Relaxed surfaces of Co5CdIn10 (Pm)

Miller indices refer to the conventional cell with roughly a = 6.7 Å, b = 7.0 Å, c = 6.8 Å, beta = 91.0°. A slab's termination, or an adsorbate's site, needn't be the most stable one. Unless it was free, the lattice is the bulk crystal's, which may come from another functional.

A (100) slab (4 Cd, 20 Co and 40 In atoms, net moment 20.4 μB), relaxed in r2SCAN with the first 22 atoms held:
64
Lattice="6.7983 0 0 0 13.6244 0 0 0 27.4123" pbc="T T F"
Co 0 0.738 11.481
Co 0 7.55 11.481
In 1.626 5.626 12.107
In 5.172 5.626 12.107
In 1.626 12.438 12.107
In 5.172 12.438 12.107
In 1.654 2.028 13.221
In 5.144 2.028 13.221
Co 3.399 4.132 13.185
In 1.654 8.84 13.221
In 5.144 8.84 13.221
Co 3.399 10.944 13.185
Cd 3.399 6.581 14.191
Cd 3.399 13.393 14.191
Co 3.399 2.153 15.34
Co 0 2.277 15.35
In 1.702 4.325 15.257
In 5.096 4.325 15.257
Co 3.399 8.965 15.34
Co 0 9.089 15.35
In 1.702 11.137 15.257
In 5.096 11.137 15.257
Cd 3.523 0.593 6.768
In 2.912 4.55 6.81
Cd 3.275 7.405 6.768
In 3.886 11.362 6.81
In 5.513 4.194 8.313
In 1.286 11.007 8.313
Co 3.378 2.586 8.399
Co 3.42 9.398 8.399
Co 1.485 4.102 8.947
Co 5.313 10.915 8.947
In 1.597 0.922 9.262
In 5.202 7.734 9.262
In 5.059 0.796 9.367
In 1.739 7.608 9.367
Co 0.022 5.715 10.023
Co 6.776 12.527 10.023
In 3.368 3.377 10.773
In 3.431 10.189 10.773
In 6.77 3.185 10.857
In 0.029 9.997 10.857
In 1.736 0.534 16.578
In 5.062 0.535 16.579
In 1.736 7.347 16.579
In 5.063 7.346 16.578
Co 0 5.476 17.114
Co 0 12.288 17.114
In 3.4 3.169 17.637
In 3.399 9.981 17.637
In 0.002 3.036 17.9
In 6.796 9.848 17.9
Co 0 0.471 18.647
Co 0 7.283 18.647
In 1.663 5.422 19.452
In 5.136 5.422 19.451
In 1.663 12.234 19.451
In 5.135 12.234 19.452
In 1.718 1.801 20.13
In 5.08 1.802 20.129
Co 3.399 3.686 20.107
In 1.718 8.614 20.129
In 5.08 8.614 20.13
Co 3.399 10.498 20.107

A (111) slab (3 Cd, 15 Co and 30 In atoms, net moment 19 μB), relaxed in r2SCAN with the first 16 atoms held:
48
Lattice="9.6241 0 0 4.627 8.3868 0 0 0 25.8966" pbc="T T F"
In 2.054 3.273 11.207
In 0.462 0.661 11.469
Co 8.942 3.159 11.531
In 6.605 4.14 12.125
Co 5.344 6.449 12.249
Cd 7.254 1.272 12.304
In 9.562 5.527 12.351
Co 4.026 4.514 12.549
In 12.457 6.857 12.768
In 4.458 1.946 13.219
Co 10.148 7.867 13.194
In 7.426 7.759 13.424
Co 1.806 1.89 13.472
In 8.981 2.83 14.113
In 11.919 4.269 14.456
In 5.131 5.59 14.69
In 6.599 6.377 7.295
In 4.932 3.373 7.595
Co 4.045 5.846 7.611
In 11.195 6.886 7.754
Cd 11.696 3.949 7.923
In 9.329 0.005 8.164
Co 5.343 0.835 8.283
In 2.687 1.099 8.465
Co 8.713 7.259 8.551
In 9.128 4.708 9.096
In 7.418 2.11 9.311
Co 10.094 2.241 9.369
Co 6.461 4.625 9.433
In 4.003 5.521 10.135
In 7.025 6.996 10.415
In 9.88 8.224 10.665
In 6.783 0.737 15.238
In 9.696 6.323 15.394
Co 4.127 0.438 15.571
In 1.792 1.471 16.107
Co 10.072 3.807 16.288
Co 8.881 1.827 16.613
In 4.701 2.73 16.685
Cd 7.114 6.977 16.829
In 7.503 4.093 16.859
Co 5.114 5.229 17.183
Co 11.451 7.336 17.191
In 4.382 7.706 17.237
In 12.18 4.817 17.571
In 9.225 8.264 18.248
In 7.134 1.395 18.539
In 10.015 2.898 18.912

A (101) slab (6 Cd, 30 Co and 60 In atoms, net moment 35.8 μB), relaxed in r2SCAN with the first 38 atoms held:
96
Lattice="9.5785 0 0 0 13.5967 0 0 0 29.3176" pbc="T T F"
In 2.167 1.717 12.076
In 2.167 5.081 12.076
In 2.167 8.516 12.076
In 2.167 11.879 12.076
Co 7.141 3.399 12.169
Co 7.141 10.198 12.169
In 8.787 1.702 13.442
In 8.787 5.096 13.442
In 8.787 8.501 13.442
In 8.787 11.894 13.442
Co 3.579 0 13.487
Co 3.579 6.798 13.487
In 5.732 1.654 13.732
In 5.732 5.144 13.732
In 5.732 8.453 13.732
In 5.732 11.942 13.732
Co 1.248 0 13.859
Co 1.248 6.798 13.859
Co 7.457 0 15.003
Co 7.457 6.798 15.003
Co 7.366 3.399 15.087
Co 7.366 10.198 15.087
In 2.724 1.626 15.321
In 2.724 5.172 15.321
In 2.724 8.424 15.321
In 2.724 11.971 15.321
Cd 4.899 3.399 16.045
Cd 4.899 10.198 16.045
In 0.161 3.399 16.104
In 0.161 10.198 16.104
In 0.198 0 16.223
In 0.198 6.798 16.223
In 7.096 1.717 17.055
Co 2.492 3.399 17.148
In 7.096 5.081 17.055
In 7.096 8.516 17.055
Co 2.492 10.198 17.148
In 7.096 11.879 17.055
In 5.767 1.945 7.418
In 5.767 4.853 7.418
Co 3.331 3.399 7.979
Co 8.236 0.069 8.513
Co 8.236 6.729 8.513
In 1.01 1.493 8.745
In 1.01 5.305 8.745
In 3.745 8.231 8.789
In 3.745 12.164 8.789
In 0.71 8.427 8.889
In 0.71 11.968 8.889
Co 5.824 0.076 9.022
Co 5.824 6.723 9.022
Co 3.777 1.476 9.194
Co 3.777 5.323 9.194
Co 2.38 10.198 10.025
Co 2.442 3.399 10.097
In 7.21 8.568 10.097
In 7.21 11.827 10.097
In 7.39 1.583 10.414
In 7.39 5.216 10.414
In 4.9 3.399 10.892
Cd 9.538 3.399 10.977
Cd 9.499 10.198 11.114
In 4.754 10.198 11.183
In 4.74 0.105 11.285
In 4.74 6.694 11.285
Co 8.487 0.025 18.447
In 4.028 1.666 18.433
In 4.028 5.132 18.433
Co 8.487 6.773 18.447
In 4.113 8.388 18.358
In 4.113 12.007 18.358
In 0.87 1.75 18.699
In 0.87 5.049 18.699
In 1.018 8.51 18.724
In 1.018 11.885 18.724
Co 6.15 0.019 18.911
Co 6.15 6.779 18.911
Co 2.538 3.399 19.946
Co 2.693 10.198 19.95
In 7.964 8.416 20.288
In 7.964 11.979 20.288
In 7.496 1.526 20.677
In 7.496 5.273 20.677
In 5.157 10.198 20.653
Co 4.914 0.769 20.75
Co 4.914 6.029 20.75
In 4.905 3.399 21.214
Cd 9.566 3.399 21.342
In 3.032 8.042 21.317
In 3.032 12.353 21.317
Cd 0.501 10.198 21.447
In 2.174 1.445 21.552
In 2.174 5.353 21.552
Co 7.34 10.198 21.979
In 5.992 7.829 22.424
In 5.992 12.566 22.424

A (201) slab (4 Cd, 20 Co and 40 In atoms, net moment 24.4 μB), relaxed in r2SCAN with the first 22 atoms held:
64
Lattice="6.7983 0 0 0 15.0737 0 0 0 27.1606" pbc="T T F"
Co 0 2.759 11.725
Co 3.399 2.645 11.774
Co 0 6.317 11.758
Cd 3.399 0 11.864
Co 3.399 12.438 12.11
Co 0 8.641 12.177
In 1.654 10.591 13.12
In 5.144 10.591 13.12
In 1.717 1.741 13.543
In 5.081 1.741 13.543
In 3.399 4.55 13.518
In 0 4.545 13.643
In 1.626 7.227 13.626
In 5.172 7.227 13.626
In 1.702 13.571 13.855
In 5.096 13.571 13.855
Co 0 0.285 14.922
Co 3.399 11.686 14.938
Co 0 11.8 14.889
Cd 3.399 9.041 15.028
Co 0 2.608 15.341
Co 3.399 6.405 15.274
In 3.036 11.11 7.116
In 3.385 1.697 7.435
In 5.11 13.2 7.43
In 2.013 14.146 7.353
In 5.657 9.499 7.675
Co 1.326 9.812 8.365
Co 0.554 12.096 8.358
Cd 3.438 5.888 8.506
Co 3.371 8.689 8.643
Co 6.795 14.429 8.969
Co 3.418 3.23 9.5
In 5.303 1.417 9.84
In 1.437 1.513 9.82
In 1.436 7.669 10.014
In 3.269 10.586 10.321
In 5.005 7.767 10.383
In 6.775 10.507 10.428
In 1.638 13.241 10.502
In 5.221 4.592 10.624
In 5.237 13.196 10.551
In 1.645 4.61 10.69
In 5.167 4.382 16.283
In 1.539 4.441 16.402
In 3.364 13.625 16.575
In 1.631 10.778 16.686
In 5.128 10.861 16.732
In 6.794 13.575 16.812
In 5.189 1.219 16.909
In 1.591 1.284 16.945
In 5.174 7.62 17.012
Co 3.39 5.724 17.49
In 1.673 7.564 17.75
Co 3.383 0.292 18.369
Co 6.745 9.45 18.352
Cd 3.443 2.992 18.698
Co 6.759 11.813 18.797
Co 5.02 5.23 18.945
In 5.015 13.731 19.426
In 1.716 13.761 19.412
In 1.928 10.436 19.774
In 4.797 10.468 19.831
In 5.846 7.538 19.932
